Relaxed structures from a DFT study of the reaction N-SiH2Cl* + NH2 → N-SiHCl* + NH3 (hydrogen abstraction by a radical; following N-H* + SiH2Cl2 → N-SiH2Cl* + HCl; the grafted Si is bonded to one NH of the surface) on β-Si3N4(0001) with 6.0 NH2 and 6.0 NH per nm²

They can include metastable forms, forms that only their symmetry keeps from distorting, and reference structures, such as a clean host or a free molecule. Many lattices were held, and may come from another functional. Learned potentials proposed many of the starting structures, and made any amorphous part.

A slab (1 Cl, 46 H, 69 N and 46 Si atoms), relaxed in r2SCAN+rVV10 with the first 60 atoms held:
162
Lattice="13.1581 0 0 -6.5791 11.3953 0 0 0 22.5" pbc="T T F"
H 10.907 0.976 6
H 6.859 1.361 6
H 1.971 1.461 6
H 4.328 4.775 6
H 0.28 5.159 6
H 8.55 5.26 6
H -2.251 8.573 6
H 6.859 8.958 6
H 1.971 9.058 6
H 4.546 1.866 6.36
H -0.657 2.727 6.36
H 9.269 3.005 6.359
H -2.033 5.664 6.36
H 5.922 6.525 6.36
H 2.689 6.803 6.359
H 4.546 9.463 6.36
H -0.657 10.323 6.36
H -3.89 10.602 6.359
N 8.772 0 7.197
Si 10.487 0.212 7.197
Si 7.731 1.379 7.197
Si 1.52 2.207 7.197
N -0.203 2.392 7.197
N 4.609 2.426 7.197
N 8.752 2.779 7.197
N 2.193 3.798 7.197
Si 3.908 4.011 7.197
Si 1.152 5.177 7.197
Si 8.099 6.006 7.197
N -1.97 6.225 7.197
N 6.376 6.191 7.197
N 2.173 6.577 7.197
N -4.386 7.597 7.197
Si -2.672 7.809 7.197
Si 7.731 8.975 7.197
Si 1.52 9.804 7.197
N -0.203 9.989 7.197
N 4.609 10.023 7.197
N -4.406 10.375 7.197
N 4.386 0 8.649
N 10.985 1.02 8.649
N 1.97 1.372 8.649
N 6.783 1.406 8.649
Si 5.059 1.591 8.649
Si -1.152 2.42 8.649
Si 9.251 3.586 8.649
N -2.193 3.799 8.649
N 4.406 4.818 8.649
N 0.203 5.205 8.649
N 8.549 5.171 8.649
Si -1.52 5.389 8.649
Si 5.427 6.218 8.649
Si 2.672 7.384 8.649
N 4.386 7.597 8.649
N -2.173 8.617 8.649
N 1.97 8.969 8.649
N 6.782 9.003 8.649
Si 5.059 9.188 8.649
Si -1.152 10.017 8.649
Si -3.908 11.183 8.649
Si 10.493 0.201 10.102
Si 7.738 1.39 10.102
Si 1.505 2.208 10.101
N -0.22 2.391 10.094
N 4.618 2.414 10.094
N 8.761 2.791 10.094
N 2.192 3.799 10.13
Si 3.914 3.999 10.1
Si 1.159 5.189 10.101
Si 8.087 6.006 10.101
N -1.961 6.211 10.094
N 6.361 6.19 10.093
N 2.183 6.59 10.094
N -4.386 7.597 10.129
Si -2.665 7.797 10.101
Si 7.738 8.987 10.101
Si 1.504 9.803 10.102
N -0.219 9.989 10.093
N 4.616 10.009 10.095
N -4.4 10.39 10.093
N 2.192 11.393 10.135
N 4.382 0.003 11.642
N 10.988 1.002 11.557
N 1.95 1.378 11.555
N 6.796 1.421 11.556
Si 5.076 1.587 11.555
Si -1.164 2.408 11.556
Si 9.247 3.601 11.556
N -2.192 3.799 11.646
N 4.412 4.802 11.554
N 0.217 5.226 11.557
N 8.532 5.174 11.554
Si -1.505 5.386 11.556
Si 5.421 6.205 11.555
Si 2.674 7.398 11.552
N 4.39 7.597 11.648
N -2.168 8.601 11.554
N 1.946 8.967 11.561
N 6.796 9.016 11.555
Si 5.078 9.185 11.556
Si -1.17 10.01 11.55
Si -3.916 11.2 11.555
N -0.155 2.426 12.934
N 4.564 2.451 12.937
N 8.756 2.723 12.936
N 6.424 6.218 12.936
N -2.017 6.252 12.936
N 2.199 6.514 12.944
N -0.165 10.037 12.928
N 4.56 10.054 12.934
N -4.407 10.324 12.937
Si 10.477 0.233 13.026
Si 7.72 1.368 13.024
Si 1.538 2.209 13.018
Si 3.901 4.02 13.015
Si 1.145 5.158 13.018
Si 8.119 6.007 13.018
Si -2.681 7.825 13.018
Si 7.725 8.961 13.02
Si 1.524 9.82 13.01
N 8.77 0 13.193
N 2.196 3.799 13.177
N -4.385 7.597 13.177
H 4.146 1.817 13.621
H 9.513 2.674 13.621
H -0.497 3.101 13.62
H -2.439 5.619 13.618
H 3.003 6.38 13.567
H 6.09 6.907 13.613
H -3.651 10.283 13.622
H -0.506 10.715 13.61
H 4.243 9.422 13.665
H 1.878 7.9 14.225
N 10.916 1.147 14.42
N 6.717 1.298 14.424
N 2.103 1.38 14.423
N 4.333 4.94 14.413
N 0.145 5.102 14.422
N 8.684 5.175 14.421
N -2.236 8.729 14.42
N 1.953 8.906 14.42
N 6.725 8.88 14.423
H 11.901 1.351 14.533
H 5.312 5.157 14.547
H -0.529 5.846 14.544
H 1.786 0.43 14.564
H 6.055 2.047 14.572
H 8.379 4.221 14.559
H -1.255 8.933 14.552
H 6.078 9.631 14.613
H 10.526 0.788 15.283
H 7.195 1.04 15.277
H 2.043 1.918 15.278
H 3.896 4.638 15.274
H 0.637 4.904 15.283
H 8.637 5.709 15.279
H -2.668 8.415 15.28
H 7.195 8.586 15.269
Si 2.08 9.365 16.035
H 1.395 10.645 16.316
Cl 4.043 9.702 16.658
H 1.594 8.29 16.926

A slab (1 Cl, 48 H, 70 N and 46 Si atoms, net moment 1 μB), relaxed in r2SCAN+rVV10 with the first 60 atoms held:
165
Lattice="13.1581 0 0 -6.5791 11.3953 0 0 0 25" pbc="T T F"
H 10.907 0.976 6
H 6.859 1.361 6
H 1.971 1.461 6
H 4.328 4.775 6
H 0.28 5.159 6
H 8.55 5.26 6
H -2.251 8.573 6
H 6.859 8.958 6
H 1.971 9.058 6
H 4.546 1.866 6.36
H -0.657 2.727 6.36
H 9.268 3.005 6.359
H -2.033 5.664 6.36
H 5.922 6.525 6.36
H 2.69 6.803 6.359
H 4.546 9.463 6.36
H -0.657 10.323 6.36
H -3.89 10.602 6.359
N 8.772 0 7.197
Si 10.487 0.212 7.197
Si 7.731 1.378 7.197
Si 1.52 2.207 7.197
N -0.203 2.392 7.197
N 4.609 2.426 7.197
N 8.752 2.779 7.197
N 2.193 3.798 7.197
Si 3.908 4.011 7.197
Si 1.152 5.177 7.197
Si 8.099 6.006 7.197
N -1.97 6.225 7.197
N 6.376 6.19 7.197
N 2.173 6.577 7.197
N -4.386 7.597 7.197
Si -2.672 7.809 7.197
Si 7.731 8.975 7.197
Si 1.52 9.804 7.197
N -0.203 9.989 7.197
N 4.609 10.023 7.197
N -4.406 10.375 7.197
N 4.386 0 8.649
N 10.985 1.02 8.649
N 1.97 1.372 8.649
N 6.782 1.406 8.649
Si 5.059 1.591 8.649
Si -1.152 2.42 8.649
Si 9.251 3.586 8.649
N -2.193 3.798 8.649
N 4.406 4.818 8.649
N 0.203 5.205 8.649
N 8.549 5.171 8.649
Si -1.52 5.39 8.649
Si 5.427 6.218 8.649
Si 2.672 7.384 8.649
N 4.386 7.597 8.649
N -2.173 8.617 8.649
N 1.97 8.969 8.649
N 6.782 9.003 8.649
Si 5.059 9.188 8.649
Si -1.152 10.017 8.649
Si -3.908 11.183 8.649
Si 10.492 0.201 10.104
Si 7.738 1.39 10.103
Si 1.504 2.207 10.102
N -0.22 2.391 10.095
N 4.617 2.413 10.094
N 8.76 2.791 10.093
N 2.193 3.798 10.132
Si 3.914 3.998 10.101
Si 1.158 5.188 10.102
Si 8.087 6.007 10.102
N -1.961 6.212 10.095
N 6.361 6.191 10.094
N 2.183 6.589 10.094
N -4.385 7.598 10.131
Si -2.664 7.798 10.103
Si 7.739 8.987 10.101
Si 1.504 9.804 10.1
N -0.22 9.988 10.095
N 4.617 10.01 10.095
N -4.4 10.39 10.094
N 2.192 11.393 10.133
Si 2.674 7.399 11.55
N 4.383 0.001 11.642
N 10.988 1 11.557
N 1.951 1.376 11.555
N 6.795 1.42 11.555
Si 5.076 1.586 11.554
Si -1.165 2.405 11.558
Si 9.246 3.601 11.554
N -2.192 3.798 11.646
N 4.412 4.803 11.555
N 0.216 5.224 11.557
N 8.533 5.176 11.555
Si -1.506 5.385 11.556
Si 5.421 6.207 11.555
N 4.39 7.6 11.65
N -2.166 8.6 11.557
N 1.948 8.969 11.557
N 6.797 9.016 11.556
Si 5.079 9.189 11.555
Si -1.166 10.008 11.556
Si -3.914 11.199 11.555
N -0.154 2.422 12.935
N 4.562 2.448 12.936
N 8.752 2.727 12.933
N 6.425 6.219 12.937
N -2.017 6.251 12.938
N 2.199 6.509 12.939
N -0.16 10.032 12.935
N 4.566 10.061 12.935
N -4.404 10.322 12.938
Si 10.477 0.239 13.034
Si 7.717 1.37 13.025
Si 1.538 2.207 13.019
Si 3.901 4.019 13.014
Si 1.144 5.154 13.017
Si 8.12 6.005 13.02
Si -2.679 7.826 13.023
Si 7.727 8.96 13.018
Si 1.53 9.825 13.007
N 8.771 0.004 13.191
N 2.196 3.797 13.181
N -4.385 7.596 13.183
H 4.146 1.815 13.62
H 9.507 2.69 13.619
H -0.502 3.086 13.626
H -2.437 5.617 13.62
H 2.999 6.382 13.567
H 6.087 6.901 13.618
H 4.223 9.423 13.648
H -3.641 10.271 13.616
H -0.498 10.705 13.626
H 1.851 7.887 14.168
N 10.903 1.135 14.428
N 6.722 1.302 14.429
N 2.105 1.377 14.423
N 4.338 4.936 14.414
N 0.147 5.106 14.425
N 8.681 5.175 14.426
N -2.244 8.73 14.425
N 1.994 8.884 14.389
N 6.721 8.897 14.427
H 5.32 5.144 14.54
H -0.526 5.853 14.541
H 1.801 0.422 14.556
H 11.861 1.375 14.626
H 6.052 2.049 14.553
H 8.371 4.224 14.577
H -1.271 8.956 14.58
H 6.102 9.683 14.582
H 10.309 1.083 15.246
H 7.247 1.134 15.279
H 2.047 1.91 15.281
H 3.914 4.615 15.275
H 0.649 4.925 15.285
H 8.65 5.717 15.279
H -2.688 8.432 15.283
H 7.224 8.663 15.274
Si 2.158 9.24 16.022
H 3.089 10.362 16.281
H 2.565 8.027 16.764
Cl 0.378 9.856 16.94
N 9.017 1.304 17.087
H 8.308 0.699 17.521
H 9.667 1.508 17.856

A slab (1 Cl, 48 H, 70 N and 46 Si atoms, net moment 1 μB), relaxed in r2SCAN+rVV10 with the first 60 atoms held:
165
Lattice="13.1581 0 0 -6.5791 11.3953 0 0 0 25" pbc="T T F"
H 10.907 0.976 6
H 6.859 1.361 6
H 1.971 1.461 6
H 4.328 4.775 6
H 0.28 5.159 6
H 8.55 5.26 6
H -2.251 8.573 6
H 6.859 8.958 6
H 1.971 9.058 6
H 4.546 1.866 6.36
H -0.657 2.727 6.36
H 9.268 3.005 6.359
H -2.033 5.664 6.36
H 5.922 6.525 6.36
H 2.69 6.803 6.359
H 4.546 9.463 6.36
H -0.657 10.323 6.36
H -3.89 10.602 6.359
N 8.772 0 7.197
Si 10.487 0.212 7.197
Si 7.731 1.378 7.197
Si 1.52 2.207 7.197
N -0.203 2.392 7.197
N 4.609 2.426 7.197
N 8.752 2.779 7.197
N 2.193 3.798 7.197
Si 3.908 4.011 7.197
Si 1.152 5.177 7.197
Si 8.099 6.006 7.197
N -1.97 6.225 7.197
N 6.376 6.19 7.197
N 2.173 6.577 7.197
N -4.386 7.597 7.197
Si -2.672 7.809 7.197
Si 7.731 8.975 7.197
Si 1.52 9.804 7.197
N -0.203 9.989 7.197
N 4.609 10.023 7.197
N -4.406 10.375 7.197
N 4.386 0 8.649
N 10.985 1.02 8.649
N 1.97 1.372 8.649
N 6.782 1.406 8.649
Si 5.059 1.591 8.649
Si -1.152 2.42 8.649
Si 9.251 3.586 8.649
N -2.193 3.798 8.649
N 4.406 4.818 8.649
N 0.203 5.205 8.649
N 8.549 5.171 8.649
Si -1.52 5.39 8.649
Si 5.427 6.218 8.649
Si 2.672 7.384 8.649
N 4.386 7.597 8.649
N -2.173 8.617 8.649
N 1.97 8.969 8.649
N 6.782 9.003 8.649
Si 5.059 9.188 8.649
Si -1.152 10.017 8.649
Si -3.908 11.183 8.649
Si 10.493 0.201 10.106
Si 7.738 1.39 10.103
Si 1.503 2.208 10.102
N -0.221 2.39 10.096
N 4.618 2.415 10.094
N 8.76 2.792 10.093
N 2.192 3.799 10.133
Si 3.913 3.998 10.101
Si 1.158 5.189 10.102
Si 8.088 6.007 10.102
N -1.961 6.212 10.095
N 6.362 6.19 10.093
N 2.184 6.589 10.093
N -4.385 7.598 10.131
Si -2.664 7.798 10.103
Si 7.739 8.988 10.102
Si 1.504 9.804 10.101
N -0.22 9.988 10.094
N 4.616 10.01 10.095
N -4.4 10.391 10.094
N 2.192 11.393 10.135
Si 2.677 7.399 11.547
N 4.383 0.003 11.641
N 10.987 0.998 11.562
N 1.951 1.378 11.556
N 6.797 1.421 11.556
Si 5.079 1.587 11.554
Si -1.166 2.403 11.56
Si 9.247 3.601 11.555
N -2.192 3.798 11.647
N 4.412 4.804 11.554
N 0.217 5.229 11.558
N 8.533 5.175 11.555
Si -1.506 5.386 11.557
Si 5.422 6.207 11.553
N 4.392 7.599 11.647
N -2.168 8.6 11.557
N 1.945 8.966 11.558
N 6.797 9.018 11.556
Si 5.078 9.189 11.555
Si -1.169 10.009 11.553
Si -3.914 11.201 11.555
N -0.151 2.428 12.933
N 4.565 2.451 12.935
N 8.753 2.727 12.936
N 6.425 6.222 12.936
N -2.019 6.252 12.937
N 2.208 6.511 12.943
N -0.165 10.035 12.933
N 4.56 10.057 12.933
N -4.403 10.325 12.938
Si 10.475 0.237 13.043
Si 7.718 1.37 13.027
Si 1.54 2.21 13.019
Si 3.903 4.019 13.013
Si 1.146 5.157 13.018
Si 8.121 6.008 13.018
Si -2.679 7.827 13.024
Si 7.726 8.963 13.019
Si 1.524 9.824 13.006
N 8.767 0.001 13.195
N 2.198 3.801 13.181
N -4.386 7.599 13.184
H 4.157 1.818 13.623
H 9.511 2.682 13.618
H -0.5 3.093 13.624
H -2.438 5.619 13.621
H 3.018 6.361 13.554
H 6.087 6.905 13.615
H -3.642 10.275 13.617
H -0.505 10.712 13.618
H 4.243 9.423 13.66
H 1.912 7.865 14.131
N 10.913 1.126 14.431
N 6.718 1.303 14.424
N 2.106 1.381 14.424
N 4.339 4.939 14.412
N 0.147 5.11 14.424
N 8.68 5.177 14.424
N -2.241 8.731 14.425
N 1.961 8.868 14.387
N 6.721 8.901 14.428
H 5.321 5.148 14.541
H -0.526 5.857 14.539
H 1.798 0.427 14.557
H 11.875 1.381 14.589
H 6.06 2.05 14.588
H 8.378 4.222 14.565
H -1.266 8.955 14.574
H 6.107 9.689 14.589
H 7.173 0.994 15.273
H 10.363 1.073 15.284
H 2.043 1.914 15.281
H 3.91 4.623 15.273
H 0.647 4.93 15.285
H 8.63 5.716 15.278
H -2.683 8.432 15.285
H 7.224 8.66 15.273
Si 2.151 9.184 16.028
H 2.288 7.893 16.763
Cl 0.491 10.14 16.893
N 9.583 1.138 17.312
H 9.753 0.145 17.452
H 8.656 1.315 17.684
H 10.241 1.638 17.903

A slab (1 Cl, 45 H, 69 N and 46 Si atoms, net moment 1 μB), relaxed in r2SCAN+rVV10 with the first 60 atoms held:
161
Lattice="13.1581 0 0 -6.5791 11.3953 0 0 0 25" pbc="T T F"
H 10.907 0.976 6
H 6.859 1.361 6
H 1.971 1.461 6
H 4.328 4.775 6
H 0.28 5.159 6
H 8.55 5.26 6
H -2.251 8.573 6
H 6.859 8.958 6
H 1.971 9.058 6
H 4.546 1.866 6.36
H -0.657 2.727 6.36
H 9.269 3.005 6.359
H -2.033 5.664 6.36
H 5.922 6.525 6.36
H 2.689 6.803 6.359
H 4.546 9.463 6.36
H -0.657 10.323 6.36
H -3.89 10.602 6.359
N 8.772 0 7.197
Si 10.487 0.212 7.197
Si 7.731 1.379 7.197
Si 1.52 2.207 7.197
N -0.203 2.392 7.197
N 4.609 2.426 7.197
N 8.752 2.779 7.197
N 2.193 3.798 7.197
Si 3.908 4.011 7.197
Si 1.152 5.177 7.197
Si 8.099 6.006 7.197
N -1.97 6.225 7.197
N 6.376 6.191 7.197
N 2.173 6.577 7.197
N -4.386 7.597 7.197
Si -2.672 7.809 7.197
Si 7.731 8.975 7.197
Si 1.52 9.804 7.197
N -0.203 9.989 7.197
N 4.609 10.023 7.197
N -4.406 10.375 7.197
N 4.386 0 8.649
N 10.985 1.02 8.649
N 1.97 1.372 8.649
N 6.783 1.406 8.649
Si 5.059 1.591 8.649
Si -1.152 2.42 8.649
Si 9.251 3.586 8.649
N -2.193 3.799 8.649
N 4.406 4.818 8.649
N 0.203 5.205 8.649
N 8.549 5.171 8.649
Si -1.52 5.389 8.649
Si 5.427 6.218 8.649
Si 2.672 7.384 8.649
N 4.386 7.597 8.649
N -2.173 8.617 8.649
N 1.97 8.969 8.649
N 6.782 9.003 8.649
Si 5.059 9.188 8.649
Si -1.152 10.017 8.649
Si -3.908 11.183 8.649
Si 10.491 0.202 10.102
Si 7.738 1.39 10.103
Si 1.505 2.208 10.102
N -0.22 2.391 10.095
N 4.619 2.414 10.095
N 8.76 2.791 10.093
N 2.192 3.799 10.132
Si 3.914 3.998 10.101
Si 1.158 5.189 10.102
Si 8.086 6.006 10.102
N -1.961 6.212 10.094
N 6.361 6.19 10.093
N 2.182 6.591 10.095
N -4.384 7.596 10.13
Si -2.664 7.797 10.102
Si 7.741 8.986 10.1
Si 1.504 9.803 10.101
N -0.22 9.987 10.094
N 4.617 10.011 10.094
N -4.399 10.39 10.094
N 2.192 11.393 10.132
Si 5.081 9.185 11.55
N 4.383 0.002 11.643
N 10.984 1.005 11.555
N 1.95 1.377 11.556
N 6.797 1.418 11.556
Si 5.078 1.587 11.556
Si -1.165 2.408 11.556
Si 9.245 3.6 11.556
N -2.194 3.799 11.646
N 4.409 4.803 11.554
N 0.215 5.223 11.556
N 8.531 5.174 11.555
Si -1.507 5.386 11.556
Si 5.419 6.206 11.555
Si 2.672 7.4 11.553
N -2.169 8.6 11.556
N 1.948 8.97 11.559
N 6.799 9.01 11.553
Si -1.168 10.007 11.552
Si -3.914 11.2 11.555
N 4.389 7.598 11.65
N -0.158 2.421 12.936
N 4.564 2.453 12.936
N 8.751 2.723 12.936
N 6.424 6.218 12.936
N -2.019 6.252 12.936
N 2.191 6.514 12.942
N -0.163 10.027 12.93
N 4.58 10.066 12.923
N -4.407 10.325 12.937
Si 10.479 0.236 13.025
Si 7.718 1.365 13.028
Si 1.535 2.208 13.02
Si 3.898 4.021 13.015
Si 1.142 5.156 13.018
Si 8.119 6.006 13.02
Si -2.681 7.826 13.021
Si 7.725 8.961 13.018
Si 1.525 9.822 13.01
N 2.193 3.798 13.18
N -4.387 7.597 13.183
N 2.196 11.393 13.189
H 4.153 1.819 13.622
H 9.504 2.684 13.625
H -0.502 3.093 13.624
H -2.437 5.618 13.619
H 2.987 6.392 13.576
H 6.081 6.895 13.619
H -3.649 10.278 13.62
H -0.504 10.701 13.618
H 4.338 9.44 13.685
H 1.797 7.907 14.259
N 10.912 1.131 14.431
N 6.718 1.285 14.421
N 2.1 1.379 14.425
N 4.333 4.938 14.416
N 0.144 5.101 14.423
N 8.679 5.174 14.424
N -2.24 8.729 14.424
N 1.931 8.911 14.432
N 6.73 8.894 14.434
H 5.316 5.137 14.548
H -0.53 5.845 14.549
H 1.793 0.425 14.56
H 11.889 1.341 14.581
H 6.054 2.027 14.589
H 8.37 4.221 14.566
H -1.261 8.938 14.569
H 6.142 9.692 14.641
H 10.45 0.844 15.285
H 7.166 0.964 15.269
H 2.041 1.912 15.282
H 3.905 4.614 15.274
H 0.637 4.899 15.283
H 8.642 5.709 15.282
H -2.682 8.424 15.281
H 7.233 8.603 15.262
Si 2.713 9.285 15.884
H 2.65 8.093 16.777
Cl 1.808 10.845 16.946

A slab (1 Cl, 45 H, 69 N and 46 Si atoms, net moment 1 μB), relaxed in r2SCAN+rVV10 with the first 60 atoms held:
161
Lattice="13.1581 0 0 -6.5791 11.3953 0 0 0 25" pbc="T T F"
H 10.907 0.976 6
H 6.859 1.361 6
H 1.971 1.461 6
H 4.328 4.775 6
H 0.28 5.159 6
H 8.55 5.26 6
H -2.251 8.573 6
H 6.859 8.958 6
H 1.971 9.058 6
H 4.546 1.866 6.36
H -0.657 2.727 6.36
H 9.269 3.005 6.359
H -2.033 5.664 6.36
H 5.922 6.525 6.36
H 2.689 6.803 6.359
H 4.546 9.463 6.36
H -0.657 10.323 6.36
H -3.89 10.602 6.359
N 8.772 0 7.197
Si 10.487 0.212 7.197
Si 7.731 1.379 7.197
Si 1.52 2.207 7.197
N -0.203 2.392 7.197
N 4.609 2.426 7.197
N 8.752 2.779 7.197
N 2.193 3.798 7.197
Si 3.908 4.011 7.197
Si 1.152 5.177 7.197
Si 8.099 6.006 7.197
N -1.97 6.225 7.197
N 6.376 6.191 7.197
N 2.173 6.577 7.197
N -4.386 7.597 7.197
Si -2.672 7.809 7.197
Si 7.731 8.975 7.197
Si 1.52 9.804 7.197
N -0.203 9.989 7.197
N 4.609 10.023 7.197
N -4.406 10.375 7.197
N 4.386 0 8.649
N 10.985 1.02 8.649
N 1.97 1.372 8.649
N 6.783 1.406 8.649
Si 5.059 1.591 8.649
Si -1.152 2.42 8.649
Si 9.251 3.586 8.649
N -2.193 3.799 8.649
N 4.406 4.818 8.649
N 0.203 5.205 8.649
N 8.549 5.171 8.649
Si -1.52 5.389 8.649
Si 5.427 6.218 8.649
Si 2.672 7.384 8.649
N 4.386 7.597 8.649
N -2.173 8.617 8.649
N 1.97 8.969 8.649
N 6.782 9.003 8.649
Si 5.059 9.188 8.649
Si -1.152 10.017 8.649
Si -3.908 11.183 8.649
N 8.772 -0.001 10.136
Si 10.493 0.201 10.102
Si 7.738 1.391 10.104
Si 1.506 2.208 10.102
N -0.22 2.391 10.094
N 4.62 2.414 10.095
N 8.759 2.792 10.094
N 2.193 3.799 10.131
Si 3.914 3.999 10.102
Si 1.158 5.188 10.102
Si 8.086 6.006 10.102
N -1.962 6.211 10.094
N 6.361 6.19 10.093
N 2.182 6.59 10.094
N -4.386 7.597 10.131
Si -2.665 7.797 10.101
Si 7.74 8.988 10.101
Si 1.505 9.805 10.097
N -0.219 9.989 10.093
N 4.617 10.011 10.094
N -4.399 10.39 10.094
N 1.953 8.97 11.55
N 4.385 0.003 11.646
N 10.989 1.003 11.556
N 1.952 1.378 11.555
N 6.798 1.416 11.559
Si 5.078 1.589 11.558
Si -1.163 2.41 11.557
Si 9.244 3.601 11.557
N 10.964 3.798 11.647
N 4.411 4.803 11.555
N 0.215 5.222 11.556
N 8.531 5.175 11.556
Si -1.506 5.386 11.556
Si 5.419 6.206 11.555
Si 2.673 7.397 11.553
N 4.389 7.598 11.648
N -2.169 8.601 11.554
N 6.797 9.017 11.555
Si 5.079 9.185 11.553
Si -1.168 10.007 11.551
Si -3.913 11.201 11.556
N -0.154 2.428 12.935
N 4.569 2.456 12.939
N 8.75 2.724 12.938
N 6.424 6.22 12.936
N -2.019 6.253 12.936
N 2.184 6.522 12.941
N -0.158 10.021 12.928
N 4.563 10.056 12.932
N -4.406 10.324 12.938
Si 10.481 0.235 13.024
Si 7.718 1.366 13.03
Si 1.54 2.212 13.019
Si 3.902 4.026 13.02
Si 1.144 5.16 13.019
Si 8.118 6.008 13.02
Si -2.682 7.826 13.019
Si 7.724 8.962 13.02
Si 1.531 9.816 12.996
N 2.196 3.802 13.179
N -4.387 7.599 13.182
N 2.196 11.393 13.2
H 4.154 1.824 13.625
H 9.505 2.684 13.625
H -0.491 3.109 13.617
H -2.436 5.62 13.621
H 2.967 6.428 13.595
H 6.081 6.896 13.62
H -3.647 10.278 13.62
H -0.499 10.694 13.616
H 4.235 9.417 13.652
N 10.922 1.151 14.415
N 6.725 1.276 14.432
N 2.105 1.381 14.423
N 4.333 4.943 14.417
N 0.144 5.101 14.425
N 8.679 5.176 14.425
H 1.763 7.94 14.352
N -2.243 8.73 14.423
N 1.993 8.934 14.418
N 6.721 8.895 14.427
H 11.9 1.374 14.537
H -0.528 5.847 14.546
H 1.797 0.428 14.559
H 6.056 2.008 14.618
H 8.366 4.225 14.566
H 5.311 5.15 14.565
H -1.264 8.929 14.574
H 6.099 9.673 14.598
H 7.169 0.93 15.274
H 10.496 0.852 15.282
H 2.05 1.915 15.28
H 3.876 4.665 15.276
H 0.644 4.92 15.286
H 8.635 5.712 15.281
H -2.691 8.421 15.276
H 7.212 8.635 15.273
Si 2.167 9.611 15.968
H 3.512 10.242 16.165
Cl 2.065 8.058 17.341

A slab (1 Cl, 45 H, 69 N and 46 Si atoms, net moment 1 μB), relaxed in r2SCAN+rVV10 with the first 60 atoms held:
161
Lattice="13.1581 0 0 -6.5791 11.3953 0 0 0 25" pbc="T T F"
H 10.907 0.976 6
H 6.859 1.361 6
H 1.971 1.461 6
H 4.328 4.775 6
H 0.28 5.159 6
H 8.55 5.26 6
H -2.251 8.573 6
H 6.859 8.958 6
H 1.971 9.058 6
H 4.546 1.866 6.36
H -0.657 2.727 6.36
H 9.269 3.005 6.359
H -2.033 5.664 6.36
H 5.922 6.525 6.36
H 2.689 6.803 6.359
H 4.546 9.463 6.36
H -0.657 10.323 6.36
H -3.89 10.602 6.359
N 8.772 0 7.197
Si 10.487 0.212 7.197
Si 7.731 1.379 7.197
Si 1.52 2.207 7.197
N -0.203 2.392 7.197
N 4.609 2.426 7.197
N 8.752 2.779 7.197
N 2.193 3.798 7.197
Si 3.908 4.011 7.197
Si 1.152 5.177 7.197
Si 8.099 6.006 7.197
N -1.97 6.225 7.197
N 6.376 6.191 7.197
N 2.173 6.577 7.197
N -4.386 7.597 7.197
Si -2.672 7.809 7.197
Si 7.731 8.975 7.197
Si 1.52 9.804 7.197
N -0.203 9.989 7.197
N 4.609 10.023 7.197
N -4.406 10.375 7.197
N 4.386 0 8.649
N 10.985 1.02 8.649
N 1.97 1.372 8.649
N 6.783 1.406 8.649
Si 5.059 1.591 8.649
Si -1.152 2.42 8.649
Si 9.251 3.586 8.649
N -2.193 3.799 8.649
N 4.406 4.818 8.649
N 0.203 5.205 8.649
N 8.549 5.171 8.649
Si -1.52 5.389 8.649
Si 5.427 6.218 8.649
Si 2.672 7.384 8.649
N 4.386 7.597 8.649
N -2.173 8.617 8.649
N 1.97 8.969 8.649
N 6.782 9.003 8.649
Si 5.059 9.188 8.649
Si -1.152 10.017 8.649
Si -3.908 11.183 8.649
Si 10.491 0.202 10.102
Si 7.738 1.39 10.103
Si 1.505 2.208 10.102
N -0.22 2.391 10.095
N 4.619 2.414 10.095
N 8.76 2.791 10.093
N 2.192 3.799 10.132
Si 3.914 3.998 10.101
Si 1.158 5.189 10.102
Si 8.086 6.006 10.102
N -1.961 6.211 10.094
N 6.361 6.19 10.094
N 2.182 6.591 10.095
N -4.385 7.596 10.13
Si -2.664 7.797 10.102
Si 7.741 8.986 10.1
Si 1.504 9.803 10.101
N -0.22 9.987 10.094
N 4.616 10.011 10.093
N -4.399 10.39 10.094
N 2.192 11.393 10.133
Si 5.081 9.185 11.549
N 4.383 0.002 11.644
N 10.984 1.005 11.555
N 1.949 1.377 11.556
N 6.797 1.418 11.556
Si 5.078 1.587 11.557
Si -1.165 2.408 11.557
Si 9.245 3.6 11.556
N -2.194 3.799 11.647
N 4.409 4.803 11.555
N 0.215 5.224 11.557
N 8.53 5.173 11.555
Si -1.507 5.386 11.556
Si 5.418 6.205 11.555
Si 2.672 7.4 11.554
N 4.389 7.598 11.65
N -2.17 8.6 11.555
N 1.946 8.969 11.56
N 6.798 9.011 11.553
Si -1.169 10.007 11.553
Si -3.915 11.2 11.556
N -0.158 2.421 12.937
N 4.564 2.453 12.937
N 8.752 2.722 12.936
N 6.422 6.218 12.937
N -2.02 6.251 12.936
N 2.191 6.516 12.944
N -0.165 10.026 12.933
N 4.577 10.065 12.922
N -4.407 10.324 12.938
Si 10.478 0.235 13.024
Si 7.718 1.364 13.028
Si 1.535 2.208 13.02
Si 3.898 4.021 13.015
Si 1.142 5.156 13.019
Si 8.118 6.005 13.02
Si -2.682 7.825 13.02
Si 7.725 8.96 13.018
Si 1.524 9.822 13.011
N 2.193 3.798 13.18
N 8.77 7.596 13.181
N 2.195 11.393 13.189
H 4.151 1.819 13.623
H 9.505 2.684 13.624
H -0.502 3.093 13.624
H -2.44 5.618 13.619
H 2.988 6.39 13.576
H 6.081 6.898 13.617
H -3.647 10.274 13.618
H -0.506 10.7 13.621
H 4.326 9.436 13.679
H 1.797 7.901 14.243
N 10.911 1.13 14.43
N 6.72 1.285 14.424
N 2.102 1.378 14.423
N 4.331 4.94 14.416
N 0.142 5.1 14.423
N 8.679 5.173 14.424
N -2.248 8.728 14.425
N 1.928 8.905 14.43
N 6.723 8.894 14.428
H 5.313 5.144 14.546
H -0.533 5.843 14.545
H 1.8 0.422 14.553
H 11.888 1.336 14.583
H 6.055 2.025 14.592
H 8.369 4.221 14.565
H -1.271 8.933 14.582
H 6.126 9.686 14.626
H 10.44 0.858 15.284
H 7.174 0.967 15.27
H 2.036 1.907 15.283
H 3.905 4.616 15.274
H 0.635 4.903 15.284
H 8.639 5.708 15.281
H -2.704 8.424 15.275
H 7.206 8.599 15.267
Si 2.707 9.257 15.889
H 2.603 8.068 16.783
Cl 1.832 10.84 16.943
